Relaxed crystal structures

Ca7CuW8O32 (P-4), relaxed in r2SCAN+U+rVV10:
{"group": "P-4", "cell": {"a": 7.315, "c": 11.194}, "sites": [["Cu", "1a", 0, 0, 0], ["Ca", "1c", 0.5, 0.5, 0], ["Ca", "2g", 0, 0.5, 0.5006], ["Ca", "4h", 0.2486, 0.7523, 0.2481], ["W", "1b", 0, 0, 0.5], ["W", "1d", 0.5, 0.5, 0.5], ["W", "2g", 0, 0.5, 0.001], ["W", "4h", 0.2466, 0.249, 0.2436], ["O", "4h", 0.0432, 0.2007, 0.5866], ["O", "4h", 0.5455, 0.7002, 0.5868], ["O", "4h", 0.9629, 0.2871, 0.0798], ["O", "4h", 0.198, 0.4674, 0.9101], ["O", "4h", 0.2015, 0.0456, 0.1606], ["O", "4h", 0.2803, 0.4543, 0.1564], ["O", "4h", 0.4456, 0.21, 0.3327], ["O", "4h", 0.0501, 0.2917, 0.3341]]}

Ca7AgW8O32 (P-4), relaxed in r2SCAN+U+rVV10:
{"group": "P-4", "cell": {"a": 7.361, "c": 11.263}, "sites": [["Ag", "1a", 0, 0, 0], ["Ca", "1c", 0.5, 0.5, 0], ["Ca", "2g", 0, 0.5, 0.5], ["Ca", "4h", 0.2484, 0.7526, 0.2497], ["W", "1b", 0, 0, 0.5], ["W", "1d", 0.5, 0.5, 0.5], ["W", "2g", 0, 0.5, -0.0015], ["W", "4h", 0.251, 0.2527, 0.2511], ["O", "4h", 0.0408, 0.1999, 0.5864], ["O", "4h", 0.5401, 0.6998, 0.587], ["O", "4h", 0.9579, 0.2975, 0.0837], ["O", "4h", 0.1995, 0.4582, 0.9123], ["O", "4h", 0.2135, 0.0528, 0.1657], ["O", "4h", 0.2889, 0.4516, 0.162], ["O", "4h", 0.4511, 0.2112, 0.3377], ["O", "4h", 0.0493, 0.2919, 0.3364]]}

TlCa7W8O32 (P-4), relaxed in r2SCAN+U+rVV10:
{"group": "P-4", "cell": {"a": 7.409, "c": 11.296}, "sites": [["Tl", "1a", 0, 0, 0], ["Ca", "1c", 0.5, 0.5, 0], ["Ca", "2g", 0, 0.5, 0.4996], ["Ca", "4h", 0.2506, 0.7501, 0.2509], ["W", "1b", 0, 0, 0.5], ["W", "1d", 0.5, 0.5, 0.5], ["W", "2g", 0, 0.5, -0.0008], ["W", "4h", 0.2524, 0.2528, 0.2545], ["O", "4h", 0.0406, 0.1986, 0.5864], ["O", "4h", 0.5385, 0.6987, 0.5869], ["O", "4h", 0.9557, 0.3068, 0.0899], ["O", "4h", 0.1996, 0.453, 0.9153], ["O", "4h", 0.2171, 0.0541, 0.1674], ["O", "4h", 0.2963, 0.4479, 0.1663], ["O", "4h", 0.4518, 0.2099, 0.3401], ["O", "4h", 0.0502, 0.2921, 0.3379]]}

NaCa6MnW8O32 (P1), relaxed in r2SCAN+U+rVV10:
{"group": "P1", "cell": {"a": 7.347, "b": 7.353, "c": 11.092, "alpha": 87.87, "beta": 88.45, "gamma": 90.11}, "sites": [["Mn", "1a", 0.0303, 0.0191, 0.0204], ["Na", "1a", 0.4966, 0.5073, -0.0024], ["Ca", "1a", -0.0042, 0.4984, 0.5024], ["Ca", "1a", 0.5025, -0.001, 0.5], ["Ca", "1a", 0.2632, 0.754, 0.2481], ["Ca", "1a", 0.7496, 0.2628, 0.2469], ["Ca", "1a", 0.7405, 0.7368, 0.7544], ["Ca", "1a", 0.235, 0.2442, 0.7517], ["W", "1a", 0.0008, -0.0001, 0.5012], ["W", "1a", 0.4968, 0.4969, 0.5043], ["W", "1a", -0.0032, 0.5191, -0.0017], ["W", "1a", 0.4876, 0.0173, -0.0061], ["W", "1a", 0.2492, 0.2579, 0.2425], ["W", "1a", 0.7707, 0.7677, 0.2306], ["W", "1a", 0.2382, 0.7388, 0.7525], ["W", "1a", 0.7429, 0.2196, 0.7708], ["O", "1a", 0.0435, 0.1961, 0.587], ["O", "1a", 0.9523, 0.7922, 0.5861], ["O", "1a", 0.2017, 0.9571, 0.4122], ["O", "1a", 0.8072, 0.0487, 0.4108], ["O", "1a", 0.5495, 0.6941, 0.5873], ["O", "1a", 0.4509, 0.2893, 0.5884], ["O", "1a", 0.6982, 0.4545, 0.4163], ["O", "1a", 0.3066, 0.5521, 0.413], ["O", "1a", 0.9808, 0.3138, 0.0922], ["O", "1a", 0.0457, 0.7273, 0.0787], ["O", "1a", 0.2545, 0.0416, 0.9299], ["O", "1a", 0.6839, 0.9649, 0.9025], ["O", "1a", 0.1847, 0.4688, 0.9013], ["O", "1a", 0.7939, 0.5259, 0.9156], ["O", "1a", 0.474, 0.8197, 0.0886], ["O", "1a", 0.5345, 0.1981, 0.0902], ["O", "1a", 0.1968, 0.0506, 0.161], ["O", "1a", 0.8275, 0.9791, 0.1389], ["O", "1a", 0.0338, 0.7836, 0.8385], ["O", "1a", 0.9452, 0.1782, 0.8595], ["O", "1a", 0.2964, 0.4649, 0.1608], ["O", "1a", 0.7286, 0.5624, 0.1563], ["O", "1a", 0.4366, 0.7192, 0.8401], ["O", "1a", 0.5246, 0.259, 0.8463], ["O", "1a", 0.4433, 0.2126, 0.3319], ["O", "1a", 0.5736, 0.8106, 0.3213], ["O", "1a", 0.2124, 0.5455, 0.6588], ["O", "1a", 0.7895, 0.4225, 0.6817], ["O", "1a", 0.0562, 0.3016, 0.3371], ["O", "1a", 0.953, 0.7159, 0.3277], ["O", "1a", 0.2824, 0.9431, 0.6636], ["O", "1a", 0.7131, 0.0441, 0.6661]]}

Ba2Ca5AgW8O32 (P1), relaxed in r2SCAN+U+rVV10:
{"group": "P1", "cell": {"a": 7.514, "b": 7.548, "c": 11.547, "alpha": 89.28, "beta": 88.62, "gamma": 90.21}, "sites": [["Ag", "1a", 0.0284, 0.0016, 0.0101], ["Ca", "1a", 0.5, 0.5012, -0.0017], ["Ba", "1a", 0.0001, 0.5028, 0.501], ["Ba", "1a", 0.5016, -0.0049, 0.5002], ["Ca", "1a", 0.2589, 0.7515, 0.243], ["Ca", "1a", 0.7543, 0.2511, 0.2418], ["Ca", "1a", 0.7501, 0.7479, 0.7592], ["Ca", "1a", 0.2427, 0.2477, 0.7576], ["W", "1a", 0.0012, 0.0022, 0.5], ["W", "1a", 0.503, 0.4979, 0.5019], ["W", "1a", -0.0034, 0.5029, -0.0009], ["W", "1a", 0.4931, 0.0087, -0.0035], ["W", "1a", 0.2574, 0.2538, 0.2306], ["W", "1a", 0.767, 0.7533, 0.219], ["W", "1a", 0.246, 0.7426, 0.7723], ["W", "1a", 0.7455, 0.2403, 0.7747], ["O", "1a", 0.0675, 0.1835, 0.5866], ["O", "1a", 0.9365, 0.8171, 0.5891], ["O", "1a", 0.1862, 0.9366, 0.4111], ["O", "1a", 0.821, 0.0668, 0.411], ["O", "1a", 0.5716, 0.6781, 0.5889], ["O", "1a", 0.4344, 0.3116, 0.5885], ["O", "1a", 0.6871, 0.4363, 0.4114], ["O", "1a", 0.326, 0.5733, 0.4135], ["O", "1a", 0.9742, 0.3118, 0.0904], ["O", "1a", 0.03, 0.6902, 0.091], ["O", "1a", 0.2848, 0.0359, 0.9188], ["O", "1a", 0.6813, 0.9749, 0.9035], ["O", "1a", 0.1966, 0.4687, 0.9136], ["O", "1a", 0.7962, 0.5292, 0.9183], ["O", "1a", 0.4697, 0.8088, 0.0796], ["O", "1a", 0.5332, 0.197, 0.0866], ["O", "1a", 0.216, 0.0449, 0.1581], ["O", "1a", 0.81, 0.9603, 0.1359], ["O", "1a", 0.0392, 0.7794, 0.8517], ["O", "1a", 0.9508, 0.2064, 0.8496], ["O", "1a", 0.302, 0.4611, 0.1562], ["O", "1a", 0.7086, 0.5454, 0.1541], ["O", "1a", 0.4526, 0.7072, 0.8456], ["O", "1a", 0.5335, 0.2829, 0.8502], ["O", "1a", 0.4409, 0.2156, 0.3209], ["O", "1a", 0.5779, 0.8072, 0.3058], ["O", "1a", 0.2118, 0.5603, 0.6795], ["O", "1a", 0.7869, 0.4308, 0.6866], ["O", "1a", 0.0689, 0.293, 0.3211], ["O", "1a", 0.9424, 0.7159, 0.3158], ["O", "1a", 0.2849, 0.9343, 0.6849], ["O", "1a", 0.7141, 0.0619, 0.6785]]}

Ba6Ca2La6AgW6O36 (P-1), relaxed in r2SCAN+U+rVV10:
{"group": "P-1", "cell": {"a": 10.073, "b": 10.045, "c": 9.689, "alpha": 100, "beta": 100.07, "gamma": 119.53}, "sites": [["Ag", "1a", 0, 0, 0], ["Ca", "2i", 0.3316, 0.6655, -0.0012], ["W", "2i", 0.4231, 0.4216, 0.2607], ["W", "2i", 0.7502, 0.0855, 0.2597], ["W", "2i", 0.0885, 0.7521, 0.2572], ["La", "2i", 0.3731, 0.0427, 0.1239], ["La", "2i", 0.709, 0.7112, 0.1244], ["La", "2i", 0.0439, 0.3701, 0.1244], ["Ba", "2i", 0.131, 0.1316, 0.4031], ["Ba", "2i", 0.473, 0.8023, 0.4099], ["Ba", "2i", 0.8034, 0.4743, 0.4092], ["O", "2i", 0.2724, 0.2115, 0.1135], ["O", "2i", 0.5872, 0.8683, 0.1189], ["O", "2i", 0.9254, 0.5366, 0.1176], ["O", "2i", 0.8783, 0.0903, 0.1153], ["O", "2i", 0.207, 0.7621, 0.113], ["O", "2i", 0.554, 0.4363, 0.1226], ["O", "2i", 0.9789, 0.8229, 0.1113], ["O", "2i", 0.3211, 0.4961, 0.1238], ["O", "2i", 0.6505, 0.1541, 0.1179], ["O", "2i", 0.5981, 0.6294, 0.3596], ["O", "2i", 0.9273, 0.2938, 0.3517], ["O", "2i", 0.2612, 0.9629, 0.3499], ["O", "2i", 0.2734, 0.4139, 0.3541], ["O", "2i", 0.6106, 0.0864, 0.359], ["O", "2i", 0.945, 0.7561, 0.3523], ["O", "2i", 0.4887, 0.309, 0.3568], ["O", "2i", 0.817, 0.9735, 0.3546], ["O", "2i", 0.1559, 0.645, 0.3561]]}

LiBa6CaLa6NiW6O36 (P1), relaxed in r2SCAN+U+rVV10:
{"group": "P1", "cell": {"a": 9.897, "b": 9.88, "c": 9.653, "alpha": 99.91, "beta": 99.64, "gamma": 119.69}, "sites": [["Ni", "1a", 0.0016, 0.0016, 0.0019], ["Ca", "1a", 0.334, 0.6677, 0.0023], ["Li", "1a", 0.6655, 0.335, -0.0025], ["W", "1a", 0.4197, 0.4191, 0.2582], ["W", "1a", 0.7507, 0.0839, 0.2584], ["W", "1a", 0.0911, 0.7548, 0.2573], ["W", "1a", 0.5803, 0.578, 0.7423], ["W", "1a", 0.2538, 0.9186, 0.7428], ["W", "1a", 0.908, 0.2492, 0.7424], ["La", "1a", 0.3807, 0.0547, 0.1228], ["La", "1a", 0.7133, 0.701, 0.121], ["La", "1a", 0.0307, 0.3657, 0.1213], ["La", "1a", 0.6363, 0.9635, 0.879], ["La", "1a", 0.2911, 0.2853, 0.8793], ["La", "1a", 0.9519, 0.6321, 0.878], ["Ba", "1a", 0.1288, 0.129, 0.3935], ["Ba", "1a", 0.4759, 0.8024, 0.4139], ["Ba", "1a", 0.8005, 0.4715, 0.3971], ["Ba", "1a", 0.8747, 0.8726, 0.608], ["Ba", "1a", 0.5284, 0.202, 0.5964], ["Ba", "1a", 0.1963, 0.5252, 0.5933], ["O", "1a", 0.2404, 0.1923, 0.122], ["O", "1a", 0.7615, 0.8021, 0.8815], ["O", "1a", 0.899, 0.0842, 0.1164], ["O", "1a", 0.1062, 0.9211, 0.8848], ["O", "1a", 0.9929, 0.8563, 0.1167], ["O", "1a", 0.0044, 0.1452, 0.8868], ["O", "1a", 0.594, 0.8702, 0.1136], ["O", "1a", 0.2034, 0.7632, 0.1088], ["O", "1a", 0.3152, 0.4865, 0.1169], ["O", "1a", 0.0785, 0.4599, 0.8838], ["O", "1a", 0.4605, 0.5762, 0.8867], ["O", "1a", 0.346, 0.8462, 0.8855], ["O", "1a", 0.9123, 0.5467, 0.1161], ["O", "1a", 0.5401, 0.4109, 0.1161], ["O", "1a", 0.672, 0.167, 0.1162], ["O", "1a", 0.4183, 0.1329, 0.8853], ["O", "1a", 0.7932, 0.2473, 0.8878], ["O", "1a", 0.6738, 0.4968, 0.8788], ["O", "1a", 0.6011, 0.6266, 0.3531], ["O", "1a", 0.9368, 0.2917, 0.3504], ["O", "1a", 0.2712, 0.9634, 0.3538], ["O", "1a", 0.2803, 0.4287, 0.3605], ["O", "1a", 0.6099, 0.0896, 0.3551], ["O", "1a", 0.9472, 0.7667, 0.3518], ["O", "1a", 0.4808, 0.3013, 0.3543], ["O", "1a", 0.8111, 0.9692, 0.3578], ["O", "1a", 0.1489, 0.6391, 0.3532], ["O", "1a", 0.3978, 0.3747, 0.6409], ["O", "1a", 0.0686, 0.7094, 0.6552], ["O", "1a", 0.7299, 0.0376, 0.6486], ["O", "1a", 0.7222, 0.5725, 0.6409], ["O", "1a", 0.3874, 0.9082, 0.6392], ["O", "1a", 0.0579, 0.2393, 0.6563], ["O", "1a", 0.5198, 0.7009, 0.653], ["O", "1a", 0.1928, 0.035, 0.646], ["O", "1a", 0.8502, 0.3575, 0.6375]]}

Ca7MnTaW7O32 (P1), relaxed in r2SCAN+U+rVV10:
{"group": "P1", "cell": {"a": 7.308, "b": 7.38, "c": 11.099, "alpha": 87.99, "beta": 88.69, "gamma": 89.75}, "sites": [["Mn", "1a", 0.0295, 0.0207, 0.0153], ["Ca", "1a", 0.4975, 0.5086, 1.0021], ["Ca", "1a", 0.9951, 0.4976, 0.5005], ["Ca", "1a", 0.5021, 0.999, 0.4999], ["Ca", "1a", 0.2598, 0.7569, 0.2489], ["Ca", "1a", 0.75, 0.2598, 0.2475], ["Ca", "1a", 0.7436, 0.743, 0.7528], ["Ca", "1a", 0.2348, 0.2428, 0.7525], ["W", "1a", 0, 0.0003, 0.5002], ["W", "1a", 0.4957, 0.4965, 0.5053], ["W", "1a", 0.9979, 0.5178, 1.0004], ["Ta", "1a", 0.4892, 0.0175, 0.9989], ["W", "1a", 0.2544, 0.2557, 0.2377], ["W", "1a", 0.7579, 0.7689, 0.225], ["W", "1a", 0.2415, 0.7395, 0.7517], ["W", "1a", 0.7411, 0.2168, 0.7725], ["O", "1a", 0.0467, 0.1961, 0.5847], ["O", "1a", 0.9528, 0.7927, 0.5844], ["O", "1a", 0.201, 0.9539, 0.4119], ["O", "1a", 0.805, 0.0514, 0.4107], ["O", "1a", 0.5477, 0.6927, 0.5894], ["O", "1a", 0.4498, 0.2902, 0.5892], ["O", "1a", 0.6977, 0.4531, 0.4174], ["O", "1a", 0.3035, 0.5537, 0.4149], ["O", "1a", 0.9821, 0.3125, 0.0922], ["O", "1a", 0.044, 0.7261, 0.077], ["O", "1a", 0.251, 0.036, 0.9273], ["O", "1a", 0.6879, 0.9741, 0.897], ["O", "1a", 0.1928, 0.468, 0.9074], ["O", "1a", 0.7933, 0.5308, 0.9163], ["O", "1a", 0.4889, 0.8068, 0.0939], ["O", "1a", 0.521, 0.2139, 0.0975], ["O", "1a", 0.1983, 0.047, 0.1581], ["O", "1a", 0.8208, 0.9799, 0.1364], ["O", "1a", 0.0359, 0.7798, 0.8366], ["O", "1a", 0.9492, 0.185, 0.8596], ["O", "1a", 0.2909, 0.4722, 0.1625], ["O", "1a", 0.7281, 0.5544, 0.1553], ["O", "1a", 0.4415, 0.7135, 0.8411], ["O", "1a", 0.5244, 0.2723, 0.8485], ["O", "1a", 0.4412, 0.2133, 0.3346], ["O", "1a", 0.5699, 0.8092, 0.3248], ["O", "1a", 0.2111, 0.5455, 0.6608], ["O", "1a", 0.7911, 0.4192, 0.6845], ["O", "1a", 0.0612, 0.297, 0.3329], ["O", "1a", 0.9436, 0.7198, 0.3213], ["O", "1a", 0.285, 0.943, 0.6642], ["O", "1a", 0.7137, 0.0464, 0.6637]]}

Sr7MnTaW7O32 (P1), relaxed in r2SCAN+U+rVV10:
{"group": "P1", "cell": {"a": 7.566, "b": 7.631, "c": 11.592, "alpha": 87.87, "beta": 88.79, "gamma": 89.76}, "sites": [["Mn", "1a", 0.0344, 0.0477, 0.0207], ["Sr", "1a", 0.4954, 0.5093, 0.0009], ["Sr", "1a", 0.9911, 0.498, 0.5013], ["Sr", "1a", 0.5056, 0.9976, 0.5007], ["Sr", "1a", 0.2626, 0.7566, 0.2474], ["Sr", "1a", 0.7433, 0.2556, 0.2459], ["Sr", "1a", 0.7457, 0.7392, 0.7561], ["Sr", "1a", 0.2275, 0.2446, 0.7544], ["W", "1a", 0.0032, -0.0002, 0.4998], ["W", "1a", 0.4938, 0.4948, 0.5053], ["W", "1a", 1.0005, 0.5149, 0.004], ["Ta", "1a", 0.481, 0.0169, 0.9987], ["W", "1a", 0.2457, 0.2523, 0.2372], ["W", "1a", 0.767, 0.7724, 0.2189], ["W", "1a", 0.2401, 0.7426, 0.7498], ["W", "1a", 0.7411, 0.2076, 0.7847], ["O", "1a", 0.0515, 0.1881, 0.5796], ["O", "1a", 0.9523, 0.8034, 0.5836], ["O", "1a", 0.1939, 0.9515, 0.4134], ["O", "1a", 0.8146, 0.0531, 0.4156], ["O", "1a", 0.5556, 0.6797, 0.5864], ["O", "1a", 0.4486, 0.2979, 0.5873], ["O", "1a", 0.6844, 0.4481, 0.4186], ["O", "1a", 0.3095, 0.5547, 0.4187], ["O", "1a", 0.9838, 0.317, 0.0945], ["O", "1a", 0.0459, 0.7102, 0.0793], ["O", "1a", 0.2488, 0.0464, 0.9354], ["O", "1a", 0.6652, 0.9787, 0.8946], ["O", "1a", 0.1846, 0.467, 0.9124], ["O", "1a", 0.8036, 0.5329, 0.9236], ["O", "1a", 0.4836, 0.8136, 0.088], ["O", "1a", 0.5187, 0.2027, 0.0934], ["O", "1a", 0.1864, 0.0538, 0.1568], ["O", "1a", 0.8303, 0.9724, 0.1305], ["O", "1a", 0.0466, 0.7824, 0.8336], ["O", "1a", 0.9378, 0.1679, 0.8769], ["O", "1a", 0.293, 0.4586, 0.1668], ["O", "1a", 0.7256, 0.565, 0.1563], ["O", "1a", 0.4305, 0.7136, 0.8368], ["O", "1a", 0.5308, 0.2803, 0.8449], ["O", "1a", 0.4259, 0.2044, 0.3283], ["O", "1a", 0.5861, 0.823, 0.3118], ["O", "1a", 0.2109, 0.5552, 0.6625], ["O", "1a", 0.814, 0.3985, 0.703], ["O", "1a", 0.064, 0.2969, 0.3302], ["O", "1a", 0.9388, 0.7224, 0.3164], ["O", "1a", 0.2861, 0.9379, 0.6648], ["O", "1a", 0.7152, 0.0548, 0.6735]]}

Ca7MnTaW7O32 (P1), relaxed in r2SCAN+U+rVV10:
{"group": "P1", "cell": {"a": 7.264, "b": 7.356, "c": 11.227, "alpha": 87.65, "beta": 91.15, "gamma": 89.65}, "sites": [["Mn", "1a", 0.0141, -0.0211, 0.9617], ["Ca", "1a", 0.503, 0.5109, 0.0059], ["Ca", "1a", -0.0023, 0.4974, 0.4957], ["Ca", "1a", 0.4988, 0.001, 0.4953], ["Ca", "1a", 0.2427, 0.7659, 0.2454], ["Ca", "1a", 0.7457, 0.2588, 0.2474], ["Ca", "1a", 0.7528, 0.7318, 0.748], ["Ca", "1a", 0.2547, 0.241, 0.7503], ["W", "1a", 0, -0.0008, 0.4979], ["W", "1a", 0.4954, 0.498, 0.4967], ["W", "1a", 0.0134, 0.5152, 1.006], ["Ta", "1a", 0.5134, 0.0148, 0.0053], ["W", "1a", 0.2377, 0.2617, 0.2358], ["W", "1a", 0.7357, 0.7645, 0.2388], ["W", "1a", 0.2564, 0.74, 0.748], ["W", "1a", 0.7538, 0.2186, 0.7698], ["O", "1a", 0.0438, 0.1918, 0.5867], ["O", "1a", 0.9533, 0.7933, 0.5825], ["O", "1a", 0.1992, 0.9555, 0.4134], ["O", "1a", 0.7937, 0.0506, 0.4137], ["O", "1a", 0.5463, 0.688, 0.5869], ["O", "1a", 0.4539, 0.2948, 0.5845], ["O", "1a", 0.6985, 0.4536, 0.4151], ["O", "1a", 0.2907, 0.5518, 0.4115], ["O", "1a", 0.9711, 0.3124, 0.0933], ["O", "1a", 0.0398, 0.7493, 0.0616], ["O", "1a", 0.279, 0.0218, 0.9248], ["O", "1a", 0.7408, 0.9679, 0.9191], ["O", "1a", 0.1991, 0.4692, 0.909], ["O", "1a", 0.8096, 0.5272, 0.9148], ["O", "1a", 0.4785, 0.8051, 0.0981], ["O", "1a", 0.5171, 0.2197, 0.0945], ["O", "1a", 0.1971, 0.0559, 0.1632], ["O", "1a", 0.7812, 0.9739, 0.1585], ["O", "1a", 0.0477, 0.7892, 0.824], ["O", "1a", 0.978, 0.1818, 0.8482], ["O", "1a", 0.2629, 0.4808, 0.1508], ["O", "1a", 0.7256, 0.5576, 0.157], ["O", "1a", 0.4622, 0.7088, 0.8381], ["O", "1a", 0.5457, 0.261, 0.8509], ["O", "1a", 0.4359, 0.2251, 0.3311], ["O", "1a", 0.5473, 0.7915, 0.3375], ["O", "1a", 0.2134, 0.5444, 0.6626], ["O", "1a", 0.7949, 0.4192, 0.6822], ["O", "1a", 0.0503, 0.2941, 0.3337], ["O", "1a", 0.9395, 0.7209, 0.3276], ["O", "1a", 0.2978, 0.9418, 0.6603], ["O", "1a", 0.7069, 0.0402, 0.6728]]}
